Relaxed structures: In3Hf on amorphous ZrO2

The learned potential PET-MAD made the oxide and the electrode by melting and quenching. DFT then relaxed the atoms toward forces of 0.1 eV/Å.

A periodic stack of oxide and electrode (Hf12In36O84Zr42), relaxed in r2SCAN:
174
Lattice="10.5 0 0 0 10.5 0 0 0 27.3287" pbc="T T T"
Zr 3.372 2.464 0.043
Zr 1.035 5.896 0.281
Zr 9.368 9.259 0.547
O 8.027 7.58 0.678
Zr 9.989 2.279 0.784
Zr 6.736 0.948 0.982
O 0.445 4.135 1.081
O 0.209 0.318 1.18
O 3.398 0.332 1.15
O 5.208 2.632 1.199
O 0.194 7.662 1.171
O 4.981 8.043 1.242
O 7.957 2.725 1.379
Zr 6.66 4.325 1.733
O 7.673 9.781 1.732
O 4.799 5.519 1.809
O 2.582 2.606 2.01
O 2.073 5.948 2.162
Zr 6.995 7.902 2.332
O 2.523 8.653 2.297
Zr 1.836 0.095 2.429
O 7.559 5.838 2.745
Zr 3.826 7.096 2.774
O 10.419 2.408 2.944
O 5.857 0.836 2.996
Zr 1.304 4.008 3.107
Zr 4.321 2.372 3.239
Zr 0.798 7.504 3.195
O 10.446 5.602 3.52
O 5.92 3.721 3.631
O 8.633 8.004 3.58
O 0.458 9.525 3.578
O 5.488 7.695 3.874
O 8.513 0.592 4.038
O 2.885 0.864 4.036
O 3.132 3.902 4.165
O 2.483 7.146 4.433
Zr 8.722 6.08 4.475
Zr 6.602 0.565 4.907
Zr 9.517 2.251 4.865
O 8.485 4.112 4.906
Zr 9.524 9.573 5.081
O 0.806 3.463 5.156
O 4.955 1.966 5.271
O 10.471 7.578 5.337
Zr 6.428 3.846 5.557
O 6.919 6.047 5.586
O 7.538 9.279 5.71
O 5.081 9.865 5.811
Zr 3.412 0.46 5.931
O 10.23 0.723 5.93
O 7.488 2.102 5.888
Zr 5.957 7.904 5.943
Zr 2.544 3.795 6.202
Zr 1.937 7.585 6.358
O 2.208 9.509 6.428
O 4.638 4.397 6.534
O 4.144 7.34 6.681
O 2.192 5.609 7.087
O 2.698 1.961 7.159
Hf 4.492 5.797 7.965
In 10.31 7.827 8.751
In 7.012 7.224 8.852
Hf 2.087 2.263 9.089
Hf 1.523 5.297 9.055
In 10.32 0.228 9.305
In 9.798 3.225 9.349
In 6.74 4.154 9.67
In 4.972 1.692 10.066
In 3.436 7.314 10.337
In 5.679 9.374 10.458
Hf 9.091 5.769 10.61
In 3.819 4.265 10.675
In 2.636 10.257 10.673
Hf 8.661 8.719 11.029
In 7.704 1.143 11.089
Hf 0.956 4.166 11.829
Hf 6.089 6.536 11.782
In 0.937 7.161 11.932
In 0.399 1.291 12.122
In 8.765 3.472 12.727
Hf 5.819 3.713 12.901
In 4.557 0.947 12.976
Hf 3.69 8.569 13.081
Hf 3.36 5.59 13.297
In 6.813 9.146 13.311
Hf 8.734 6.658 13.547
In 10.064 9.487 13.6
In 2.315 2.741 14.296
In 0.615 5.267 14.795
Hf 5.825 6.667 14.75
In 7.032 1.685 14.892
In 2.032 10.378 15.216
In 4.928 9.648 15.597
In 7.899 4.656 15.69
In 4.681 4.025 15.76
In 10.104 2.826 16.001
In 3.08 7.01 16.01
In 0.282 7.86 16.017
In 7.761 8.285 16.334
In 9.492 0.136 16.399
In 2.103 4.255 17.228
In 3.601 1.554 17.283
In 6.601 0.278 17.663
In 6.032 6.065 17.763
In 6.539 3.115 17.959
In 1.487 9.794 18.207
In 4.615 8.555 18.441
O 6.545 3.273 20.23
O 4.527 5.352 20.624
O 5.385 0.189 20.821
O 8.402 5.372 20.81
O 3.383 2.15 21.029
Zr 6.521 6.309 20.971
O 1.019 7.218 20.988
O 7.027 8.2 21.079
O 1.806 4.803 21.225
O 8.079 1.265 21.276
Zr 4.902 3.451 21.382
Zr 10.361 5.567 21.358
O 10.22 3.403 21.453
Zr 0.804 9.23 21.541
Zr 8.149 3.179 21.623
Zr 3.082 6.513 21.618
O 1.434 0.637 21.722
O 2.93 8.786 21.663
Zr 3.685 0.161 21.84
Zr 7.04 10.142 21.782
O 9.329 9.3 22.006
Zr 1.7 2.878 22.08
O 5.042 7.007 22.395
O 6.481 4.609 22.467
O 3.495 4 22.87
O 5.655 2.291 23.103
O 10.071 5.801 23.247
O 5.359 9.898 23.287
O 2.715 6.494 23.586
O 3.144 0.993 23.672
O 8.538 3.09 23.702
O 0.795 8.732 23.654
O 7.742 0.107 23.904
Zr 9.218 9.176 24.022
O 1.228 3.32 24.081
Zr 5.467 7.919 24.093
O 7.543 7.867 24.193
Zr 6.191 3.999 24.422
O 10.21 0.455 24.72
Zr 5.106 1.058 24.722
Zr 2.909 4.558 24.705
Zr 9.853 4.62 24.874
O 7.791 5.169 24.924
O 4.848 5.521 24.968
Zr 1.99 7.792 25.021
O 3.808 8.712 25.005
Zr 8.534 1.607 25.123
Zr 1.673 0.771 25.193
O 4.241 3.008 25.343
O 1.297 5.759 25.506
O 6.633 2.238 25.588
O 9.326 8.513 26.013
O 3.608 0.764 26.104
Zr 7.851 6.84 26.126
O 5.836 7.534 26.141
O 9.585 3.016 26.191
O 1.736 9.531 26.215
O 9.638 5.808 26.56
O 1.461 2.025 26.759
O 5.738 10.426 26.878
O 3.099 4.57 26.986
O 2.897 7.266 26.977
O 8.573 0.711 27.119
Zr 4.692 6.086 27.129
Zr 3.887 9.352 27.164
O 6.594 5.241 27.271

A periodic stack of oxide and electrode (Hf12In36O84Zr42), relaxed in r2SCAN:
174
Lattice="10.5 0 0 0 10.5 0 0 0 25.9756" pbc="T T T"
Zr 2.089 3.403 0.225
Zr 7.06 1.182 0.328
O 5.822 9.886 0.265
Zr 6.7 5.842 0.379
O 2.973 1.499 0.538
Zr 9.332 3.497 0.553
O 0.564 4.847 0.837
O 2.755 6.618 1.269
O 0.035 7.421 1.409
Zr 9.008 8.988 1.373
O 0.191 2.378 1.547
O 7.613 2.924 1.48
O 8.566 5.258 1.567
Zr 1.921 8.617 1.739
O 5.618 1.339 1.914
O 3.245 3.565 2.049
O 5.773 5.193 2.051
O 0.287 9.903 2.059
O 8.292 0.274 2.297
O 3.325 9.996 2.366
Zr 3.716 1.6 2.55
Zr 3.701 5.485 2.711
O 8.055 7.865 2.656
Zr 10.395 5.877 2.809
Zr 10.193 1.129 3.012
Zr 7.372 4.23 3.139
O 5.902 9.518 3.4
O 1.807 1.537 3.639
O 1.618 5.212 3.651
O 4.558 7.056 3.667
O 2.135 8.057 3.668
Zr 6.712 0.9 3.774
O 8.538 2.26 3.879
O 5.946 3.031 3.854
O 9.208 4.767 4.053
Zr 4.024 9.119 4.205
O 4.499 0.896 4.419
Zr 7.057 8.167 4.357
O 10.159 7.141 4.498
O 6.981 5.958 4.621
O 3.982 4.616 4.672
O 10.344 0.792 5.08
O 7.868 9.968 5.068
Zr 1.784 1.135 5.581
Zr 2.035 4.445 5.565
Zr 1.255 7.862 5.64
O 5.32 8.249 5.65
O 2.43 9.689 5.578
Zr 5.146 2.877 5.748
Zr 5.025 6.179 5.681
O 6.851 1.746 5.83
Zr 8.9 5.922 5.811
Zr 8.901 2.195 5.938
O 3.081 2.651 6.024
O 2.878 6.54 6.044
O 0.577 3.057 6.203
O 8.009 7.655 6.225
O 0.491 5.761 6.521
O 5.789 4.505 6.571
O 8.786 4.045 6.788
O 10.445 8.792 7.048
Zr 8.509 9.542 6.983
O 9.024 0.917 7.449
Hf 10.48 4.324 7.999
Hf 2.667 6.345 8.111
In 3.204 10.09 8.557
In 2.903 3.514 8.825
In 5.463 6.158 8.835
Hf 0.66 8.418 8.918
In 5.353 1.784 9.019
In 6.242 9.229 9.017
In 0.716 1.539 9.282
In 8.618 6.476 9.274
In 8.127 1.508 9.921
In 1.078 5.716 10.512
In 8.844 9.134 10.632
In 3.337 7.849 10.682
In 7.189 4.315 10.78
Hf 4.135 4.803 11.16
Hf 10.013 3.342 11.401
In 1.417 10.185 11.366
Hf 6.219 7.227 11.478
In 5.214 10.215 11.561
In 2.527 2.364 11.795
Hf 9.157 6.162 12.26
In 5.408 2.528 12.598
In 8.226 1.42 12.986
In 0.978 7.818 13.041
In 7.922 8.669 13.435
In 3.753 6.509 13.486
Hf 1.351 4.7 13.617
Hf 3.24 9.595 13.764
In 0.526 1.598 13.946
In 6.684 5.588 13.932
Hf 5.963 0.273 14.502
In 9.164 3.955 14.473
In 3.399 1.841 14.965
In 9.719 7.112 15.353
In 5.462 7.977 15.387
In 6.124 3.241 15.558
In 8.794 10.19 15.709
In 3.296 4.52 15.973
In 2.231 7.433 16.188
In 1.062 10.238 16.189
Hf 0.475 4.949 16.929
Hf 3.903 10.049 16.922
In 7.824 5.454 17.068
In 6.754 1.045 17.276
In 2.077 2.196 17.695
In 9.209 2.53 17.658
In 5.089 6.119 17.767
O 0.65 5.499 18.839
O 7.823 8.858 18.89
O 4.225 9.761 18.859
Zr 2.337 6.651 19.473
O 1.261 8.478 19.468
O 5.538 3.346 19.663
Zr 9.626 8.65 19.7
O 8.715 3.522 19.784
Zr 6.131 9.415 19.766
O 9.661 0.103 20.027
O 8.952 6.6 20.312
Zr 2.686 9.792 20.436
Zr 3.814 3.124 20.522
O 2.938 4.943 20.539
Zr 10.015 4.878 20.49
O 3.42 7.794 20.737
O 6.876 0.429 20.874
O 2.688 1.392 20.855
Zr 7.048 3.413 21.015
O 6.285 7.813 20.989
O 1.006 6.465 21.479
O 4.57 9.875 21.48
Zr 8.816 0.283 21.817
O 9.374 8.752 21.75
O 0.577 3.771 21.981
O 5.324 2.518 22.092
O 8.659 4.662 22.1
O 6.219 4.934 22.101
Zr 7.881 6.625 22.133
O 1.505 9.876 22.084
O 7.927 2.18 22.43
Zr 4.698 7.883 22.421
O 3.121 3.368 22.632
Zr 2.07 5.137 22.598
Zr 5.702 0.598 22.783
O 10.285 1.27 22.817
Zr 1.824 1.575 22.782
Zr 0.725 8.133 23.017
O 4.05 5.878 23.233
O 7.401 10.065 23.284
Zr 9.477 3.132 23.44
O 9.409 6.893 23.433
O 6.517 7.301 23.447
O 2.791 7.931 23.443
Zr 5.047 4.078 23.621
O 3.309 0.811 23.777
O 5.014 9.353 23.911
O 1.366 6.025 24.318
O 1.032 2.849 24.524
O 5.697 1.514 24.745
O 9.3 4.671 24.831
Zr 6.852 8.79 24.847
O 0.301 8.409 24.915
O 6.394 4.47 25.013
O 8.635 2.182 25.157
Zr 3.308 6.816 25.189
O 3.482 4.51 25.278
Zr 10.112 6.493 25.39
Zr 4.012 0.01 25.518
O 5.266 7.088 25.742
O 8.27 10.03 25.788
O 8.113 7.385 25.904
O 2.938 8.829 25.927

A periodic stack of oxide and electrode (Hf12In36O84Zr42), relaxed in r2SCAN:
174
Lattice="10.5 0 0 0 10.5 0 0 0 27.0847" pbc="T T T"
O 2.664 2.166 0.09
Zr 3.586 4.138 0.133
O 5.322 5.383 0.124
Zr 7.264 9.517 0.075
Zr 7.331 2.207 0.256
O 9.242 3.228 0.273
O 1.364 8.19 0.407
O 0.564 0.77 0.771
O 9.282 8.839 0.808
O 8.346 0.61 1.028
O 2.639 5.649 1.077
O 7.592 6.05 1.145
O 5.795 0.349 1.205
O 3.078 10.345 1.315
O 10.312 5.91 1.486
Zr 5.601 6.761 1.599
O 1.025 3.382 1.694
O 4.234 8.191 1.831
O 6.875 8.438 1.945
O 7.156 3.135 2.063
Zr 2.207 1.662 2.176
O 3.722 3.511 2.244
Zr 2.126 8.661 2.218
Zr 9.464 3.857 2.27
Zr 8.865 7.235 2.339
Zr 9.746 0.097 2.422
Zr 2.069 4.84 2.985
Zr 5.099 9.794 2.971
O 1.337 0.032 3.109
Zr 5.489 2.553 3.099
O 10.46 8.532 3.085
O 9.748 2.049 3.202
O 3.972 1.067 3.284
O 8.509 5.302 3.338
O 2.105 6.897 3.314
O 5.583 6.158 3.452
O 6.414 0.862 3.739
O 0.247 4.456 4.016
O 3.363 9.094 4.065
O 2.014 2.412 4.187
O 8.817 10.185 4.152
O 8.444 7.467 4.464
O 6.011 9.017 4.741
O 5.47 3.407 4.837
O 2.879 5.039 4.869
Zr 2.385 0.236 5.046
Zr 6.133 6.988 5.132
Zr 9.239 5.564 5.188
Zr 2.556 7.197 5.248
Zr 0.182 2.613 5.292
Zr 10.076 8.841 5.279
Zr 7.276 0.011 5.384
O 0.394 0.625 5.607
O 0.275 6.833 5.643
O 8.955 3.628 5.882
O 1.613 8.931 5.87
O 4.385 7.082 6.021
Zr 3.359 3.314 6.054
O 7.253 5.597 6.109
O 3.559 1.309 6.16
O 7.049 1.607 6.499
Zr 6.673 3.552 6.5
O 1.466 3.319 6.64
O 8.542 9.3 6.561
O 4.885 3.829 7.315
In 8.591 9.8 8.702
In 8.664 3.02 9.437
In 4.961 5.686 9.817
In 0.493 8.784 9.781
In 5.796 8.688 10.175
In 2.204 0.659 10.582
In 7.89 5.844 10.648
Hf 7.16 0.738 10.744
In 0.805 3.432 10.697
In 3.036 7.742 10.835
In 9.956 0.997 11.748
In 4.896 2.244 11.809
In 0.422 6.235 11.846
In 3.027 4.661 11.926
In 8.736 8.678 11.958
In 7.992 3.228 12.383
Hf 4.139 9.994 12.736
Hf 1.192 9.232 12.809
In 5.713 4.963 13
In 6.256 7.864 13.159
Hf 2.184 1.756 13.411
In 7.228 0.474 13.647
Hf 8.512 5.95 13.79
Hf 3.449 7.157 13.911
In 0.183 3.87 14.113
In 10.227 0.734 14.873
In 0.621 7.07 15.026
In 4.693 1.389 15.105
In 3.534 4.302 15.185
Hf 8.556 8.63 15.232
Hf 2.359 9.685 15.328
In 6.966 3.432 15.533
Hf 6.088 6.202 15.775
In 5.487 9.168 15.802
Hf 7.764 0.849 16.631
In 2.261 2.148 16.827
In 9.753 3.119 16.817
In 3.355 7.2 16.956
In 8.802 6.191 17.106
In 10.477 9.704 17.468
In 1.17 5.229 17.644
In 3.307 10.019 18.036
Hf 4.183 4.521 18.174
In 5.393 1.55 18.343
In 7.428 8.988 18.252
Hf 7.212 3.89 18.648
In 5.837 6.764 18.845
In 9.255 1.402 19.237
O 1.339 6.144 19.929
O 3.608 4.381 20.115
O 2.298 9.667 20.401
O 6.761 3.927 20.612
O 4.7 1.441 20.72
Zr 3.141 6.344 20.85
O 9.835 8.308 20.789
Zr 4.374 9.914 20.87
O 9.338 4.752 21.136
O 6.356 9.669 21.053
Zr 0.55 10.001 21.173
Zr 4.79 3.254 21.404
Zr 0.08 6.435 21.434
O 4.369 7.831 21.504
O 6.76 6.574 21.635
Zr 7.847 8.568 21.607
Zr 10.378 3.025 21.818
O 1.13 1.466 21.935
Zr 7.65 4.893 22.298
O 1.728 7.253 22.302
O 1.053 4.578 22.459
O 3.89 5.445 22.598
O 8.905 10.091 22.582
O 9.035 6.847 22.847
O 3.838 10.256 22.827
O 3.558 2.739 22.993
O 6.061 3.792 23.018
O 8.93 2.706 23.086
O 1.161 9.758 23.073
Zr 5.322 6.826 23.163
O 6.451 1.098 23.466
O 6.813 8.534 23.527
Zr 2.323 0.979 23.662
Zr 8.429 0.867 24.051
Zr 2.379 4.412 24.074
Zr 2.1 8.211 24.129
O 6.974 5.933 24.246
O 4.179 8.068 24.231
Zr 5.368 9.932 24.192
O 1.454 2.596 24.567
Zr 5.49 2.708 24.665
Zr 8.613 7.59 24.708
O 4.181 1.093 24.941
O 2.092 6.321 24.909
O 4.082 4.138 25.19
O 0.215 7.988 25.196
O 10.039 1.134 25.445
O 8.7 9.545 25.388
O 2.034 10.064 25.377
O 7.14 3.523 25.66
O 7.027 0.831 25.813
O 9.308 5.965 25.872
O 1.5 4.389 26.23
O 7.169 7.609 26.22
O 5.272 9.491 26.164
Zr 7.299 5.468 26.325
Zr 0.119 9.759 26.351
Zr 0.594 2.53 26.581
Zr 0.768 6.323 26.726
Zr 4.229 0.59 26.959
O 5.194 2.51 27.005

A periodic stack of oxide and electrode (Hf12In36O84Zr42), relaxed in r2SCAN:
174
Lattice="10.5 0 0 0 10.5 0 0 0 27.1294" pbc="T T T"
Zr 3.081 9.453 0.044
O 5.54 3.742 0.056
Zr 7.128 5.194 0.143
Zr 6.726 8.602 0.064
O 7.586 10.455 0.131
O 8.092 3.036 0.187
Zr 6.269 1.759 0.296
Zr 3.67 5.847 0.37
O 1.665 6.042 0.59
O 9.892 1.268 0.965
O 7.799 7.21 1.146
O 0.058 3.741 1.224
O 3.448 7.828 1.244
O 9.962 9.061 1.339
O 2.123 10.465 1.435
O 4.744 1.366 1.734
O 2.96 4.144 1.67
O 5.707 9.038 1.921
O 10.225 6.508 1.977
O 7.534 4.577 2.096
O 5.073 6.01 2.06
O 7.164 1.707 2.216
Zr 8.819 2.901 2.207
Zr 1.084 5.013 2.37
Zr 0.439 0.194 2.454
Zr 3.463 2.486 2.811
Zr 4.463 7.726 2.994
Zr 9.024 7.868 2.968
Zr 6.158 0.187 3.183
O 7.955 9.644 3.33
O 1.71 1.66 3.457
Zr 6.279 5.136 3.548
O 9.629 1.517 3.563
O 9.84 4.121 3.658
O 2.539 6.991 3.669
O 4.774 3.725 3.85
O 7.532 6.764 4.029
O 0.013 9.325 3.971
O 1.999 4.155 4.215
O 4.514 1.206 4.404
O 5.265 9.112 4.439
O 5.018 6.437 4.737
O 10.097 6.841 4.672
Zr 0.368 2.704 4.89
O 7.049 1.055 4.967
O 7.203 3.998 4.99
Zr 8.832 0.087 5.094
Zr 1.4 7.85 5.077
Zr 3.352 5.25 5.318
Zr 8.95 5.287 5.445
Zr 5.6 2.634 5.583
O 2.517 9.426 5.648
Zr 6.705 7.717 5.916
O 10.213 1.193 6.015
O 8.188 8.976 6.04
Zr 4.315 10.152 5.98
O 10.193 4.046 6.248
O 2.148 6.469 6.279
O 4.366 4.001 6.421
O 7.702 6.235 6.691
O 5.057 1.286 7.018
O 5.351 8.775 7.035
In 0.925 2.275 8.728
In 5.713 1.577 9.241
In 4.726 9.012 9.254
In 3.281 6.623 9.616
In 1.984 10.158 9.703
In 8.871 1.783 10.068
In 7.857 7.262 10.237
In 1.047 5.02 10.432
In 5.816 5.157 10.442
In 9.916 9.209 10.359
In 3.363 3.117 10.516
In 8.865 4.5 11.474
Hf 4.322 0.341 11.589
Hf 6.449 2.658 11.901
In 7.831 10.366 11.925
In 5.604 8.106 11.953
In 1.139 1.349 12.118
In 2.241 8.373 12.121
Hf 3.664 5.699 12.603
In 9.6 7.119 12.709
In 1.158 4.205 13.416
Hf 6.647 5.69 13.427
In 3.916 2.665 13.47
Hf 9.126 2.272 13.757
Hf 10.2 9.813 13.905
Hf 6.168 0.679 14.13
In 2.967 10.205 14.344
In 7.507 8.415 14.414
Hf 1.647 7.011 14.771
Hf 4.541 7.708 14.754
In 9.337 5.355 15.182
In 6.793 3.328 15.388
Hf 4.107 4.843 15.36
In 0.992 1.262 15.996
In 8.573 0.426 16.184
In 4.01 1.978 16.513
In 10.223 8.403 16.621
In 5.497 9.85 16.632
In 1.363 4.069 16.651
In 6.475 6.601 16.712
In 2.568 9.121 17.172
In 9.197 3.128 17.527
In 3.244 6.383 17.687
In 5.421 4.142 18.051
In 9.091 6.102 18.105
Hf 6.73 1.56 18.248
In 7.96 9.115 18.458
Hf 5.095 8.413 19.111
O 6.685 1.769 20.337
O 5.183 6.877 20.403
O 0.009 9.837 20.481
O 10.479 2.91 20.582
O 5 9.746 20.649
O 7.625 5.256 20.746
O 2.418 1.121 20.868
O 10.153 6.546 20.893
O 2.514 7.985 21.126
Zr 7.033 10.314 21.079
Zr 6.415 3.578 21.183
O 4.438 4.089 21.151
Zr 9.727 4.614 21.274
Zr 0.229 1.123 21.415
Zr 3.533 6.179 21.517
Zr 6.923 6.939 21.522
Zr 0.427 8.257 21.51
Zr 3.292 9.958 21.827
Zr 2.969 2.832 21.881
O 2.047 4.731 21.851
O 7.973 8.681 21.953
O 8.785 0.911 22.065
O 8.217 3.657 22.483
O 5.253 6.289 22.794
O 1.498 9.745 22.804
O 1.185 2.131 22.979
O 6.474 0.148 23.123
O 3.729 1.054 23.117
O 5.938 2.915 23.118
O 10.344 4.949 23.225
O 2.748 6.715 23.459
O 7.828 6.654 23.451
O 10.245 8.215 23.507
O 4.152 8.924 23.506
Zr 7.802 1.792 23.674
O 3.237 3.513 23.809
Zr 8.282 8.761 24.004
Zr 1.698 5.023 24.103
Zr 8.594 5.023 24.341
Zr 1.719 8.387 24.489
Zr 4.965 0.077 24.624
Zr 4.816 7.126 24.645
O 8.754 0.091 24.734
Zr 2.142 1.714 24.755
O 9.004 2.994 24.835
Zr 5.05 3.51 24.959
O 6.32 8.633 24.976
O 6.745 4.753 25.163
O 2.725 10.229 25.244
O 6.412 1.678 25.33
O 0.845 6.512 25.26
O 3.888 5.251 25.505
O 1.295 3.569 25.563
O 3.981 1.906 25.704
O 0.462 1.125 25.825
O 3.295 7.755 25.849
O 8.773 8.287 26.056
O 9.056 5.448 26.352
O 0.868 8.852 26.361
Zr 10.135 2.865 26.519
Zr 9.602 10.196 26.638
O 5.688 6.727 26.671
O 4.984 10.044 26.682
Zr 10.365 7.065 27.067

A periodic stack of oxide and electrode (Hf12In36O84Zr42), relaxed in r2SCAN:
174
Lattice="10.5 0 0 0 10.5 0 0 0 26.1474" pbc="T T T"
Zr 4.582 5.272 0.004
Zr 9.254 0.259 0.297
Zr 1.844 2.7 0.304
Zr 1.718 7.922 0.274
Zr 7.081 2.907 0.589
Zr 9.437 5.645 0.725
O 0.392 9.447 0.911
O 3.012 4.182 1.035
O 3.028 9.29 0.958
O 0.307 1.504 1.108
O 5.625 9.614 1.131
O 0.47 4.075 1.288
O 5.837 7.038 1.255
O 2.989 1.338 1.399
O 0.575 6.64 1.396
O 3.154 6.719 1.4
O 5.615 1.703 1.675
O 5.614 4.318 1.687
O 8.241 1.537 1.819
O 8.329 4.239 1.761
O 8.314 9.506 1.807
O 8.529 6.781 2.136
Zr 1.59 0.068 2.232
Zr 4.354 8.279 2.289
Zr 1.933 5.257 2.469
Zr 6.784 0.143 2.658
Zr 9.871 2.748 2.751
Zr 6.738 5.895 2.757
Zr 5.078 2.963 3.305
Zr 8.984 8.347 3.433
O 0.994 1.677 3.486
O 2.776 9.372 3.475
O 5.001 6.802 3.687
O 5.292 9.496 3.698
O 0.319 4.467 3.756
O 0.177 9.648 3.801
O 3.422 4.273 3.862
O 6.386 1.582 4.116
O 2.212 6.626 4.069
O 3.702 1.671 4.23
O 6.415 4.355 4.165
O 7.492 7.155 4.292
O 7.759 9.74 4.375
O 9.066 1.996 4.467
O 10.262 7.268 4.678
Zr 1.532 8.401 4.896
Zr 6.072 8.216 5.323
Zr 3.908 10.434 5.343
Zr 0.179 0.95 5.362
Zr 3.794 5.994 5.443
Zr 0.166 5.456 5.524
Zr 2.814 3.016 5.642
O 3.833 8.224 5.635
Zr 7.486 0.897 5.827
O 1.881 10.21 5.844
O 2.066 4.915 6.088
O 1.021 2.464 6.239
Zr 6.936 4.671 6.159
O 8.882 4.926 6.171
O 5.73 6.359 6.169
O 5.785 10.149 6.162
O 4.551 4 6.336
O 9.225 0.325 6.549
O 6.821 2.679 6.681
O 3.831 1.511 6.802
Hf 5.128 2.579 7.878
In 8.015 8.183 7.946
In 0.71 7.546 8.018
In 3.521 6.263 8.684
In 6.399 5.353 9.197
In 7.014 0.357 9.379
In 10.123 9.935 9.538
In 2.847 2.902 10.007
In 0.792 5.469 10.038
In 5.322 8.005 10.275
In 4.27 0.253 10.459
In 2.279 8.494 10.495
In 8.274 7.262 10.655
In 6.24 2.843 10.787
In 8.706 4.483 11.248
In 9.145 1.534 11.532
In 3.575 5.522 11.596
Hf 1.605 0.628 11.825
Hf 7.178 9.544 12.247
Hf 0.966 3.564 12.472
In 10.235 8.923 12.469
In 3.977 2.452 12.903
In 1.124 6.476 13.061
In 6.203 4.611 13.303
In 5.351 7.387 13.339
Hf 8.483 6.756 13.675
In 3.882 9.963 13.772
In 8.825 3.461 14.21
In 6.415 1.272 14.331
Hf 9.303 0.475 14.466
Hf 3.368 4.957 14.595
In 1.624 1.696 14.756
Hf 7.125 9.046 15.357
In 10.393 8.372 15.49
Hf 0.281 5.191 15.583
In 2.692 7.617 15.626
In 5.608 3.79 16.268
In 5.479 6.671 16.313
In 3.881 1.694 16.756
In 8.379 6.742 16.854
In 4.657 9.471 16.993
In 10.192 1.902 17.083
In 8.348 3.926 17.182
In 2.219 3.933 17.262
Hf 1.677 10.138 17.418
Hf 6.89 1.131 17.492
In 9.085 9.671 17.785
Hf 0.967 7.133 18.189
O 2.075 0.202 19.303
O 6.549 1.251 19.478
O 2.477 7.131 19.61
Zr 1.652 2.239 19.694
O 10.178 6.601 19.654
O 8.238 4.132 20.122
O 1.62 4.38 20.132
O 10.231 2.574 20.237
O 4.621 4.771 20.268
O 6.511 6.921 20.294
Zr 2.713 9.05 20.392
O 4.704 9.668 20.387
Zr 8.219 2.095 20.452
Zr 10.177 4.744 20.737
Zr 6.491 5.032 20.835
O 3.211 1.994 21.007
Zr 3.025 5.635 20.981
Zr 5.13 1.151 21.15
Zr 9.697 7.854 21.249
O 8.063 8.986 21.212
O 0.761 9.175 21.173
Zr 6.032 8.424 21.444
O 6.456 2.806 21.504
O 8.761 6.108 22.012
O 0.975 6.377 21.998
O 4.048 7.394 21.961
O 8.728 1.225 22.298
O 6.276 10.397 22.316
O 10.431 3.98 22.541
O 2.903 9.683 22.458
O 1.07 1.469 22.723
O 2.721 4.49 22.67
O 6.149 5.241 22.806
O 4.66 1.896 23.027
Zr 0.929 9.981 23.104
Zr 2.759 2.506 23.199
O 9.744 8.664 23.179
Zr 8.099 9.912 23.251
O 8.063 3.675 23.547
O 6.872 8.001 23.45
Zr 5.98 3.305 23.708
Zr 1.091 5.336 23.708
Zr 9.71 2.444 23.757
Zr 3.582 8.177 23.849
Zr 7.892 5.831 23.867
O 9.978 0.376 24.469
O 1.161 3.337 24.632
O 1.811 8.966 24.631
O 4.214 3.969 24.708
O 9.857 5.484 24.836
O 4.745 9.533 24.819
O 2.308 6.564 24.857
O 2.919 1.469 25.043
O 4.904 6.958 24.994
O 5.97 1.859 25.32
O 7.691 9.878 25.283
O 6.625 4.553 25.447
O 8.748 2.261 25.627
O 7.976 6.884 25.656
Zr 6.421 8.247 25.686
Zr 4.472 0.636 26.117
